Relaxed structures from a DFT study of the gas-phase reaction HCl + Si(NH2)4 → NH3 + SiCl(NH2)3; second reactant: a molecular model of an amino group, surface modeled: silicon nitride

They can include metastable forms and fragments. Learned potentials proposed many of the starting structures.

An intermediate (1 Cl, 9 H, 4 N and 1 Si atoms, singlet), relaxed in ωB97X-D3(BJ):
15
pbc="F F F"
Cl 0.13 1.685 -2.508
H 0.871 1.467 -0.885
N 0.445 -1.314 -1
H 0.111 -2.264 -1.074
H 0.52 -0.873 -1.913
Si -0.157 -0.306 0.227
N 1.077 1.057 0.13
H 0.928 1.787 0.821
H 2.04 0.735 0.17
N -1.587 0.61 0.183
H -1.681 1.211 -0.631
H -2.465 0.175 0.427
N -0.111 -1.158 1.691
H -0.623 -0.873 2.509
H 0.502 -1.939 1.853

The reactants' complex (1 Cl, 9 H, 4 N and 1 Si atoms, singlet), relaxed in ωB97X-D3(BJ):
15
pbc="F F F"
Cl 0.366 1.878 -2.646
H 0.665 1.623 -1.329
N 0.704 -1.324 -0.811
H 0.954 -0.955 -1.717
H 0.417 -2.289 -0.882
Si -0.1 -0.293 0.295
N 0.893 1.162 0.196
H 0.594 1.932 0.782
H 1.888 1.017 0.313
N -1.667 0.353 0.049
H -2.47 -0.247 0.164
H -1.806 0.998 -0.716
N -0.203 -1.182 1.747
H -0.774 -0.871 2.516
H 0.536 -1.801 2.039
